Relaxed structures: Fm-3m Ag(111) on Fm-3m DyH2(111)

19 cells of Ag(111) on 12 of DyH2(111), with [32-5] along [1-21]; the film is strained by +0.6% and +0.6% in the plane and −0.3% along its normal. The learned potential PET-MAD placed the film on the substrate, for up to three pairs of terminations. DFT then relaxed up to 6 Å on each side of the interface, with the rest of the substrate held and the rest of the film rigid, and the same atoms of each slab alone.

The interface (Ag95Dy48H96), relaxed in r2SCAN+rVV10:
239
Lattice="0 12.6596 0 -10.9635 -6.3298 0 0 0 35.84" pbc="T T F"
H -7.315 -4.216 6.89
H -9.142 -1.051 6.89
H -5.488 -1.051 6.89
H -1.833 -1.051 6.89
H -7.315 2.114 6.89
H -3.661 2.114 6.89
H -0.006 2.114 6.89
H -9.142 5.279 6.89
H -5.488 5.278 6.89
H -1.833 5.279 6.89
H -3.661 8.443 6.89
H -0.006 8.443 6.89
Dy -9.144 -3.168 7.821
Dy -5.489 -3.168 7.821
Dy -7.316 -0.003 7.821
Dy -3.662 -0.003 7.821
Dy -0.007 -0.003 7.821
Dy -9.144 3.162 7.821
Dy -5.489 3.162 7.821
Dy -1.835 3.162 7.821
Dy -7.316 6.326 7.821
Dy -3.662 6.326 7.821
Dy -0.007 6.326 7.821
Dy -1.835 9.491 7.821
H -9.148 -5.278 8.501
H -7.321 -2.113 8.501
H -3.666 -2.113 8.501
H -9.148 1.052 8.501
H -5.493 1.052 8.501
H -1.839 1.052 8.501
H -7.321 4.217 8.501
H -3.666 4.217 8.501
H -0.012 4.217 8.501
H -5.493 7.382 8.501
H -1.839 7.382 8.501
H -0.012 10.547 8.501
H -9.145 -3.166 10.01
H -5.49 -3.166 10.01
H -7.317 -0.001 10.01
H -3.663 -0.001 10.01
H -0.009 -0.001 10.01
H -9.145 3.164 10.01
H -5.49 3.164 10.01
H -1.836 3.164 10.01
H -7.317 6.329 10.01
H -3.663 6.329 10.01
H -0.009 6.329 10.01
H -1.836 9.493 10.01
Dy -9.143 -5.278 10.789
Dy -7.316 -2.113 10.789
Dy -3.661 -2.113 10.789
Dy -9.143 1.052 10.789
Dy -5.489 1.052 10.789
Dy -1.834 1.051 10.789
Dy -7.316 4.216 10.789
Dy -3.661 4.216 10.789
Dy -0.007 4.216 10.789
Dy -5.489 7.381 10.789
Dy -1.834 7.381 10.789
Dy -0.007 10.546 10.789
H -7.317 -4.221 11.537
H -9.144 -1.056 11.537
H -5.49 -1.056 11.537
H -1.835 -1.056 11.537
H -7.317 2.109 11.537
H -3.663 2.109 11.537
H -0.008 2.109 11.537
H -9.144 5.274 11.537
H -5.49 5.274 11.537
H -1.835 5.274 11.537
H -3.663 8.439 11.537
H -0.008 8.439 11.537
H -9.149 -5.279 13.024
H -7.321 -2.109 13.04
H -9.146 1.065 13.03
H -5.483 1.055 13.046
H -1.823 1.055 13.028
H -7.318 4.21 13.028
H -3.662 4.215 13.037
H -0.009 4.227 13.038
H -5.498 7.374 13.039
H -1.846 7.391 13.035
H -3.662 10.544 13.031
H -0.012 10.552 13.023
Dy -5.476 -1.06 13.732
Dy -1.836 -1.051 13.745
Dy -9.158 -1.034 13.736
Dy -7.327 2.114 13.745
Dy -3.64 2.106 13.747
Dy -0.002 2.111 13.746
Dy -9.148 5.271 13.746
Dy -5.501 5.258 13.748
Dy -1.839 5.283 13.744
Dy -7.333 8.421 13.738
Dy -3.675 8.444 13.744
Dy -0.015 8.45 13.746
H -0.007 0.004 14.535
H -9.143 3.158 14.543
H -5.507 -3.172 14.565
H -9.142 -3.145 14.566
H -7.305 -0.003 14.562
H -3.664 -0.001 14.565
H -5.476 3.146 14.573
H -1.822 3.178 14.569
H -7.31 6.322 14.552
H -3.673 6.326 14.572
H -0.016 6.336 14.564
H -1.851 9.491 14.556
H -10.944 -4.223 15.992
H -5.452 -1.075 15.986
H -9.163 -1.025 15.99
H -1.827 -1.043 15.984
H -7.34 2.124 15.992
H -3.607 2.115 16.005
H -5.502 5.239 16.005
H -9.149 5.269 15.975
H -1.838 5.286 16.002
H -7.34 8.395 15.99
H -3.676 8.445 15.998
H -0.021 8.464 15.986
H -7.318 -2.106 16.414
H -5.479 1.048 16.425
Dy -9.12 -3.156 16.82
Dy -5.509 -3.153 16.82
Dy -10.951 0.021 16.82
Dy -7.306 -0.004 16.805
Dy -3.66 -0.014 16.812
Dy -5.494 3.132 16.83
Dy -9.145 3.159 16.779
Dy -1.81 3.154 16.825
Dy -10.962 6.329 16.755
Dy -7.331 6.319 16.793
Dy -3.674 6.333 16.831
Dy -1.846 9.513 16.804
H -10.961 -2.1 16.875
H -3.664 -2.113 16.943
H -3.657 4.215 16.926
H -5.501 7.377 16.872
H -9.139 1.067 16.967
H -1.841 7.397 16.965
H -1.809 1.046 17.15
H -7.33 4.213 17.122
H -9.15 7.37 17.18
H -0.009 10.564 17.213
Ag -5.74 -1.124 19.348
Ag -7.404 -3.482 19.404
Ag -8.701 -0.948 19.395
Ag -1.265 0.84 19.424
Ag -6.936 1.587 19.418
Ag -8.013 4.264 19.429
Ag -10.922 4.456 19.358
Ag -9.217 6.877 19.387
Ag -10.507 -3.227 19.506
Ag -2.845 -1.528 19.458
Ag -4.141 1.283 19.468
Ag -9.785 1.732 19.453
Ag -6.221 6.59 19.532
Ag -1.629 8.378 19.54
Ag -4.45 8.805 19.527
Ag -2.4 3.514 19.648
Ag -5.179 3.972 19.619
Ag -0.609 5.707 19.608
Ag -3.392 6.158 19.694
Ag -10.562 -4.883 21.824
Ag -5.918 -2.829 21.822
Ag -8.817 -2.541 21.827
Ag -4.212 -0.521 21.808
Ag -7.093 -0.186 21.792
Ag -8.246 2.494 21.816
Ag -9.405 5.155 21.785
Ag -7.679 7.5 21.821
Ag -0.127 9.155 21.831
Ag -1.299 11.797 21.799
Ag -9.942 0.127 21.851
Ag -2.497 1.772 21.873
Ag -5.392 2.155 21.876
Ag -0.74 4.104 21.927
Ag -6.55 4.848 21.89
Ag -1.855 6.815 21.941
Ag -4.78 7.177 21.925
Ag -3.007 9.489 21.871
Ag -3.645 4.478 21.967
Ag -9.007 -4.199 24.196
Ag -4.391 -2.2 24.196
Ag -7.276 -1.867 24.196
Ag -10.161 -1.534 24.196
Ag -2.659 0.132 24.196
Ag -5.545 0.465 24.196
Ag -8.43 0.798 24.196
Ag -0.928 2.464 24.196
Ag -3.813 2.797 24.196
Ag -6.699 3.13 24.196
Ag -9.584 3.464 24.196
Ag -2.082 5.129 24.196
Ag -4.968 5.462 24.196
Ag -7.853 5.796 24.196
Ag -10.738 6.129 24.196
Ag -0.351 7.461 24.196
Ag -3.236 7.795 24.196
Ag -6.122 8.128 24.196
Ag -1.505 10.127 24.196
Ag -7.465 -3.535 26.536
Ag -10.35 -3.202 26.536
Ag -2.849 -1.537 26.536
Ag -5.734 -1.204 26.536
Ag -8.619 -0.87 26.536
Ag -1.118 0.795 26.536
Ag -4.003 1.129 26.536
Ag -6.888 1.462 26.536
Ag -9.773 1.795 26.536
Ag -2.272 3.461 26.536
Ag -5.157 3.794 26.536
Ag -8.042 4.127 26.536
Ag -10.927 4.46 26.536
Ag -0.541 5.793 26.536
Ag -3.426 6.126 26.536
Ag -6.311 6.459 26.536
Ag -9.196 6.792 26.536
Ag -1.695 8.458 26.536
Ag -4.58 8.791 26.536
Ag -10.545 -4.867 28.884
Ag -5.929 -2.868 28.884
Ag -8.814 -2.535 28.884
Ag -4.198 -0.536 28.884
Ag -7.083 -0.203 28.884
Ag -9.968 0.13 28.884
Ag -2.467 1.796 28.884
Ag -5.352 2.129 28.884
Ag -8.237 2.462 28.884
Ag -0.736 4.128 28.884
Ag -3.621 4.461 28.884
Ag -6.506 4.794 28.884
Ag -9.391 5.127 28.884
Ag -1.889 6.793 28.884
Ag -4.775 7.126 28.884
Ag -7.66 7.459 28.884
Ag -0.158 9.125 28.884
Ag -3.044 9.458 28.884
Ag -1.312 11.79 28.884

The strained slab of Fm-3m Ag(111) alone (Ag95), relaxed in r2SCAN+rVV10:
95
Lattice="0 12.6596 0 -10.9635 -6.3298 0 0 0 22.4" pbc="T T F"
Ag -7.482 -3.504 6.514
Ag -10.367 -3.172 6.514
Ag -2.866 -1.505 6.514
Ag -5.751 -1.172 6.514
Ag -8.636 -0.839 6.514
Ag -1.135 0.826 6.515
Ag -4.02 1.159 6.515
Ag -6.906 1.493 6.515
Ag -9.79 1.826 6.514
Ag -2.289 3.491 6.516
Ag -5.175 3.826 6.515
Ag -8.06 4.159 6.515
Ag -10.944 4.491 6.514
Ag -0.558 5.823 6.515
Ag -3.442 6.157 6.516
Ag -6.329 6.491 6.515
Ag -9.213 6.823 6.514
Ag -1.711 8.49 6.515
Ag -4.596 8.823 6.515
Ag -10.56 -4.837 8.863
Ag -5.944 -2.838 8.863
Ag -8.829 -2.505 8.863
Ag -4.212 -0.507 8.863
Ag -7.097 -0.173 8.863
Ag -9.982 0.16 8.863
Ag -2.481 1.825 8.863
Ag -5.366 2.158 8.863
Ag -8.251 2.493 8.863
Ag -0.75 4.158 8.863
Ag -3.635 4.49 8.864
Ag -6.52 4.824 8.863
Ag -9.405 5.158 8.864
Ag -1.904 6.823 8.863
Ag -4.79 7.156 8.863
Ag -7.675 7.489 8.863
Ag -0.172 9.155 8.863
Ag -3.058 9.487 8.863
Ag -1.327 11.819 8.864
Ag -9.022 -4.172 11.197
Ag -4.406 -2.173 11.197
Ag -7.291 -1.84 11.197
Ag -10.176 -1.506 11.197
Ag -2.675 0.159 11.197
Ag -5.56 0.492 11.197
Ag -8.445 0.826 11.197
Ag -0.944 2.491 11.197
Ag -3.829 2.825 11.197
Ag -6.714 3.158 11.197
Ag -9.599 3.491 11.197
Ag -2.098 5.157 11.197
Ag -4.983 5.49 11.197
Ag -7.868 5.823 11.197
Ag -10.753 6.156 11.197
Ag -0.367 7.489 11.197
Ag -3.252 7.822 11.197
Ag -6.137 8.155 11.197
Ag -1.521 10.154 11.197
Ag -7.481 -3.508 13.537
Ag -10.366 -3.175 13.537
Ag -2.864 -1.509 13.537
Ag -5.749 -1.176 13.537
Ag -8.634 -0.843 13.537
Ag -1.133 0.823 13.537
Ag -4.018 1.156 13.537
Ag -6.903 1.489 13.537
Ag -9.789 1.822 13.537
Ag -2.287 3.488 13.537
Ag -5.172 3.821 13.537
Ag -8.057 4.154 13.537
Ag -10.943 4.487 13.537
Ag -0.556 5.82 13.537
Ag -3.441 6.153 13.537
Ag -6.326 6.486 13.537
Ag -9.211 6.819 13.537
Ag -1.71 8.485 13.537
Ag -4.595 8.818 13.537
Ag -10.56 -4.84 15.886
Ag -5.944 -2.841 15.886
Ag -8.829 -2.508 15.886
Ag -4.213 -0.509 15.886
Ag -7.098 -0.176 15.886
Ag -9.983 0.157 15.886
Ag -2.482 1.823 15.886
Ag -5.367 2.156 15.886
Ag -8.252 2.489 15.886
Ag -0.751 4.155 15.886
Ag -3.636 4.488 15.886
Ag -6.521 4.821 15.886
Ag -9.406 5.155 15.886
Ag -1.905 6.82 15.886
Ag -4.79 7.154 15.886
Ag -7.675 7.487 15.886
Ag -0.174 9.152 15.886
Ag -3.059 9.485 15.886
Ag -1.328 11.818 15.886
